Relaxed surfaces of Zn2TaSbSr4F2O10 (Cm)

Miller indices refer to the conventional cell with roughly a = 10.0 Å, b = 5.6 Å, c = 11.3 Å, beta = 124.5°. A slab's termination, or an adsorbate's site, needn't be the most stable one. Unless it was free, the lattice is the bulk crystal's, which may come from another functional.

A (10-1) slab (6 F, 30 O, 3 Sb, 12 Sr, 3 Ta and 6 Zn atoms), relaxed in r2SCAN with the first 22 atoms held:
60
Lattice="5.6111 0 0 0 9.9605 0 0 0 29.3397" pbc="T T F"
Zn 0 3.133 12.32
Zn 2.806 8.086 12.36
O 2.806 6.227 13.1
O 0 1.274 13.153
Sr 2.806 1.618 13.491
Sr 0 6.627 13.515
O 1.442 3.766 13.722
O 4.169 3.766 13.722
O 1.369 8.787 13.69
O 4.242 8.787 13.69
Sb 2.806 4.928 14.526
Ta 0 9.935 14.502
O 1.37 0.861 15.601
O 4.241 0.861 15.601
O 1.44 5.878 15.566
O 4.171 5.878 15.566
Sr 0 3.115 15.699
Sr 2.806 8.11 15.677
F 2.806 3.433 16.108
F 0 8.385 16.082
Zn 2.806 1.336 16.98
Zn 0 6.289 17.019
O 5.419 7.971 8.329
Zn 0.181 9.794 8.263
O 2.506 2.968 8.51
Sr 2.811 7.723 8.821
Sr 0.021 3.495 8.939
O 1.881 0.152 9.028
O 4.589 1.048 8.96
O 1.38 5.662 9.142
O 4.232 5.559 9.234
Ta 2.862 1.721 9.753
Sb 5.594 6.735 9.88
O 1.38 2.375 10.919
O 1.337 7.72 10.934
O 4.263 7.711 10.946
O 4.108 2.724 10.957
Sr 2.755 4.814 11.015
Sr 0.073 9.914 11.135
F 3.032 0.204 11.501
F 0.104 5.16 11.551
O 5.492 4.466 17.746
O 2.601 9.419 17.864
Sr 5.577 9.854 17.937
Sr 2.896 4.863 18.172
O 1.356 1.952 18.375
O 4.26 1.959 18.38
O 1.562 6.889 18.388
O 4.312 7.273 18.426
Sb 0.025 3.157 19.156
Ta 2.773 8.148 19.252
O 1.436 4.081 20.085
O 4.283 3.961 20.245
Sr 0.061 6.195 20.322
Sr 2.816 1.984 20.437
O 1.164 8.541 20.404
O 3.746 9.548 20.359
F 3.255 6.783 20.763
Zn 5.448 9.615 20.984
F 0.327 1.534 21.086

A (010) slab (8 F, 40 O, 4 Sb, 16 Sr, 4 Ta and 8 Zn atoms), relaxed in r2SCAN with the first 32 atoms held:
80
Lattice="9.9605 0 0 -3.5939 9.3193 0 0 0 26.5566" pbc="T T F"
F 7.942 0.878 11.876
Sr 3.251 1.261 11.876
Ta 6.392 2.457 11.876
Sr -0.26 3.445 11.876
O 5.093 3.807 11.876
Zn 3.234 4.639 11.876
F 1.136 5.511 11.876
Sr 6.421 5.942 11.876
Sb -0.358 7.093 11.876
Sr 2.951 8.128 11.876
O -1.657 8.519 11.876
Zn -3.516 9.26 11.876
O 5.506 1.359 13.245
O 7.54 3.27 13.244
O -1.308 6.053 13.241
O 0.804 7.898 13.239
O 0.489 1.393 13.315
O 2.601 3.238 13.317
O 3.709 6.018 13.311
O 5.743 7.93 13.312
F 2.933 0.852 14.681
Sr 8.218 1.282 14.681
Sb 1.439 2.434 14.681
Sr 4.748 3.469 14.681
O 0.14 3.859 14.681
Zn -1.72 4.6 14.681
F 6.145 5.538 14.681
Sr 1.454 5.92 14.681
Ta 4.595 7.117 14.681
Sr -2.057 8.105 14.681
O 3.296 8.466 14.681
Zn 1.437 9.299 14.681
O 2.456 3.494 7.838
O 3.913 5.802 7.836
O 5.783 7.968 7.803
O 0.546 1.206 7.912
F 3.298 0.655 8.95
Ta 4.582 7.142 8.902
O 3.14 8.436 8.912
Sb 1.353 2.514 9.004
Sr 4.516 3.722 9.006
Sr 1.737 5.709 8.959
Sr 8.427 1.018 9.129
F 6.367 5.424 9.147
Sr -2.252 8.423 9.061
O -0.004 3.942 9.175
Zn 1.455 9.214 9.388
Zn -1.751 4.633 9.454
O 7.56 3.122 10.436
O 0.561 1.422 10.518
O 5.508 1.388 10.475
O 2.523 3.258 10.476
O 3.758 6.004 10.475
O -1.397 6.202 10.471
O 0.846 7.723 10.456
O 5.631 8.04 10.465
O -1.236 6.081 16.039
O 5.555 1.344 16.081
O 0.4 1.542 16.086
O 2.643 3.064 16.101
O 7.428 3.38 16.091
O 3.711 6.048 16.082
O 5.763 7.782 16.121
O 0.726 7.918 16.081
Zn -3.548 9.293 17.102
Zn 3.252 4.554 17.168
F 8.164 0.764 17.409
Sr 6.63 5.678 17.427
O -1.801 8.602 17.382
Sr -0.455 3.763 17.495
Sr 3.534 1.05 17.597
O 4.937 3.776 17.645
F 1.501 5.314 17.607
Sb -0.443 7.174 17.553
Sr 2.719 8.381 17.55
Ta 6.379 2.483 17.655
O -1.251 5.866 18.644
O 5.71 1.142 18.721
O 0.659 8.154 18.719
O 7.58 3.309 18.754

A (10-1) slab (6 F, 30 O, 3 Sb, 12 Sr, 3 Ta and 6 Zn atoms), relaxed in r2SCAN with the first 22 atoms held:
60
Lattice="5.6111 0 0 0 9.9605 0 0 0 28.9961" pbc="T T F"
Sr 2.806 4.912 11.977
F 2.806 0.222 12.36
F 0 5.23 12.386
Zn 0 3.133 13.258
Zn 2.806 8.086 13.297
O 2.806 6.227 14.038
O 0 1.274 14.09
Sr 2.806 1.618 14.428
Sr 0 6.627 14.452
O 1.369 8.787 14.627
O 4.242 8.787 14.627
O 1.442 3.766 14.659
O 4.169 3.766 14.659
Ta 0 9.935 15.44
Sb 2.806 4.928 15.464
O 1.37 0.861 16.539
O 4.241 0.861 16.539
O 1.44 5.878 16.504
O 4.171 5.878 16.504
Sr 0 3.115 16.637
Sr 2.806 8.11 16.615
F 0 8.385 17.019
F 0.001 1.647 7.868
F 2.805 6.686 7.87
Zn 0 0.058 8.879
Zn 2.806 5.107 8.87
O 0 8.117 9.328
O 2.806 3.181 9.417
Sr 0 3.283 9.712
Sr 2.806 8.344 9.706
O 1.469 0.574 10.062
O 4.143 0.575 10.063
O 1.317 5.481 10.066
O 4.294 5.482 10.067
Ta 2.806 1.814 10.722
Sb 0 6.754 10.718
O 1.373 7.652 11.814
O 4.239 7.653 11.816
O 1.439 2.649 11.883
O 4.172 2.649 11.883
Sr 0.001 9.874 11.979
F 2.852 3.398 17.079
Zn 2.749 1.265 17.925
Zn 5.348 6.384 18.017
O 5.523 4.53 18.703
O 2.915 9.415 18.749
Sr 2.494 4.98 18.922
Sr 5.525 9.877 18.938
O 1.141 2.158 19.193
O 3.894 7.01 19.236
O 4.078 1.777 19.535
O 1.151 6.972 19.682
Sb 5.278 3.204 20.062
Ta 2.502 8.217 20.225
O 3.744 4.108 20.859
O 1.351 9.562 20.925
Sr 2.376 1.858 21.303
Sr 5.056 6.214 21.319
O 0.761 3.634 21.553
O 3.461 7.875 21.766

A (110) slab (6 F, 30 O, 3 Sb, 12 Sr, 3 Ta and 6 Zn atoms), relaxed in r2SCAN with the first 22 atoms held:
60
Lattice="5.7282 0 0 0.1446 9.8085 0 0 0 29.2804" pbc="T T F"
Zn 0.073 0.035 12.335
Zn 2.969 4.936 12.31
O 4.043 0.682 13.254
O 1.293 5.601 13.278
O 1.259 1.213 13.436
Sr 5.723 3.305 13.392
O 4.229 6.069 13.44
Sr 2.909 8.208 13.379
O 0.376 8.215 13.618
O 3.204 3.328 13.652
Sb 2.826 1.594 14.494
Ta 5.735 6.488 14.474
O 5.679 4.837 15.542
O 2.85 9.729 15.511
F 4.581 2.06 15.692
Sr 3.022 4.837 15.705
F 1.777 7.001 15.697
Sr 0.241 9.707 15.699
O 1.868 2.568 15.905
O 4.763 7.452 15.88
Zn 0.221 3.372 16.945
Zn 3.197 8.279 16.97
Zn 2.531 1.713 8.283
O 0.708 1.948 8.369
O 3.812 3.006 8.665
Sr 2.843 5.22 8.775
O 1.464 7.57 8.752
O 3.107 0.09 9.044
O 0.482 4.723 9.018
O 4.298 7.315 9.012
Sr 5.677 9.494 8.963
Sb 5.485 3.116 9.699
Ta 2.807 8.108 9.862
O 5.35 1.514 10.804
Sr 5.77 6.363 10.889
O 2.65 6.49 10.998
O 4.503 4.135 11.13
Sr 2.877 1.519 11.244
F 1.512 3.51 11.202
O 1.727 9.14 11.203
F 4.502 8.658 11.285
Sr 2.953 1.709 17.856
O 1.565 4.389 18.007
O 4.38 3.85 18.054
Sr 0.204 6.601 18.103
O 1.53 8.829 18.073
O 4.402 9.503 18.133
O 3.388 6.53 18.17
O 0.559 1.651 18.392
Ta 3.01 4.882 19.128
Sb 0.24 9.779 19.257
O 2.781 3.151 20.222
Sr 0.314 3.434 20.157
Sr 3.132 7.878 20.244
O 5.659 8.165 20.203
F 4.68 5.427 20.282
O 1.937 5.755 20.371
F 2.088 0.276 20.654
O 5.197 1.128 20.8
Zn 3.456 1.615 20.914

A (11-1) slab (6 F, 30 O, 3 Sb, 12 Sr, 3 Ta and 6 Zn atoms), relaxed in r2SCAN with the first 25 atoms held:
60
Lattice="5.7282 0 0 -2.6035 9.4577 0 0 0 29.9805" pbc="T T F"
Sr 0.161 8.601 12.507
F 4.581 3.468 12.729
O 1.868 4.015 12.666
O -2.372 8.725 12.713
Zn 0.221 5.225 13.179
O 2.705 1.514 13.62
O 1.481 6.767 13.608
O -1.455 6.279 13.697
Sr 0.096 1.587 13.795
Ta 2.986 7.638 14.305
Sr 2.974 4.334 14.922
O 0.456 4.481 15.137
F -0.971 8.685 15.119
O 2.015 9.168 15.058
Zn 3.053 0.965 15.603
O 4.239 2.532 15.985
O 2.931 6.722 16.045
O 1.295 1.98 16.087
Sr 0.274 6.803 16.186
Sb 0.078 3.382 16.72
Sr 0.016 0.052 17.314
O 3.211 0.175 17.52
F 1.833 4.376 17.536
O -0.88 4.923 17.473
Zn 3.201 6.133 17.986
F 2.034 2.84 7.99
O 0.384 7.965 8.046
Sr 2.878 7.918 8.075
O -1.117 5.411 8.464
Zn 2.965 4.407 8.634
O 5.374 0.687 8.897
O 1.779 5.823 9.005
Sr 2.857 0.702 9.083
Ta 0.018 6.608 9.386
Sr 0.025 3.079 9.772
O -1.331 7.883 10.127
O 3.35 3.536 10.343
F 1.479 7.93 10.538
Zn 0.017 0.041 10.759
O 1.373 1.555 11.129
O -0.022 5.696 11.136
O 4.109 1.117 11.393
Sr 3.011 5.977 11.382
Sb 2.864 2.5 11.939
O -0.073 2.455 18.441
O -1.233 7.653 18.364
Sr 3.06 2.394 18.532
O 1.555 7.192 18.57
Ta 0.214 8.536 19.197
Sr 0.295 5.256 19.641
O 1.683 0.544 19.869
O 3.455 5.372 19.902
F 4.593 0.106 19.973
Zn 0.368 1.906 20.295
O 1.632 3.404 20.753
O 0.045 7.491 20.789
Sr 3.283 7.617 20.973
O 4.545 2.917 21.054
Sb 3.217 4.198 21.409
O 3.13 5.532 22.681

A (31-2) slab (8 F, 40 O, 4 Sb, 16 Sr, 4 Ta and 8 Zn atoms), relaxed in r2SCAN with the first 32 atoms held:
80
Lattice="9.7868 0 0 -3.1324 9.296 0 0 0 27.1806" pbc="T T F"
O 7.975 0.952 11.931
O 1.542 5.622 11.967
Ta 0.004 6.847 12.03
Sb 6.48 2.216 12.057
Sr -0.003 3.486 12.097
Sr 3.311 8.128 12.076
Sr 3.273 0.997 12.18
Zn 3.346 4.689 12.216
Sr 6.594 5.68 12.169
Zn 0.043 0.052 12.256
O 5.137 3.599 12.434
O -1.35 8.219 12.399
O 5.626 0.985 13.324
O 0.737 1.548 13.391
O -0.814 5.655 13.365
O 4.084 6.152 13.425
F 7.507 3.081 13.769
F 1.04 7.765 13.756
O 2.657 3.633 13.906
O 5.966 8.254 13.865
O 3.149 1.019 14.793
O 6.503 5.69 14.829
Sb 1.654 2.283 14.919
Ta 4.965 6.914 14.892
Sr -1.514 8.196 14.938
Sr 8.234 1.064 15.042
Sr 4.958 3.553 14.96
Sr 1.769 5.747 15.031
Zn 5.004 0.12 15.118
Zn -1.479 4.756 15.079
O 0.312 3.666 15.297
O 3.611 8.286 15.262
O 4.035 5.964 7.802
F 7.307 3.145 8.222
O 2.755 3.466 8.306
O 5.868 8.395 8.319
Sr 5.073 3.768 9.012
O 2.985 0.715 9.075
Ta 4.876 6.944 9.055
Sr 8.039 1.079 9.339
Sb 1.715 2.235 9.251
Sr 1.923 5.644 9.331
O 6.55 5.828 9.252
O 0.241 3.552 9.379
Sr -1.835 8.069 9.4
O 3.338 8.244 9.446
Zn 8.128 4.544 9.462
Zn 4.819 0.02 9.588
O 0.63 1.026 10.301
O 5.582 1.637 10.39
O -0.724 6.086 10.439
O 4.087 5.717 10.524
F 2.465 2.995 10.992
F 5.862 7.847 10.996
O 7.53 3.573 11.091
O 1.011 8.226 11.052
O 0.724 0.994 16.036
O 5.865 1.659 16.078
O 4.118 5.689 16.14
O -0.618 6.162 16.189
F 2.719 3.039 16.632
O 1.108 8.28 16.625
F 5.851 7.743 16.683
O 7.68 3.662 16.953
O 8.059 0.987 17.67
Zn 3.489 4.729 17.72
Sb 6.534 2.304 17.753
O 1.836 5.697 17.752
Sr 6.868 5.809 17.788
Ta 0.067 6.961 17.827
Sr 3.224 8.281 17.81
Zn 0.242 0.526 17.944
O -1.418 8.174 17.906
Sr 0.247 3.633 17.958
O 5.2 3.863 18.012
Sr 3.252 0.95 18.296
O 5.629 1.157 18.936
O -0.775 5.664 18.877
O 1.191 1.763 18.962
F 1.1 8.004 19.248
